Relaxed crystal structures

Nb (P63/mmc), no spin, relaxed in r2SCAN:
{"group": "P6_3/mmc", "cell": {"a": 2.86, "c": 5.241}, "sites": [["Nb", "2c", "1/3", "2/3", 0.25]]}
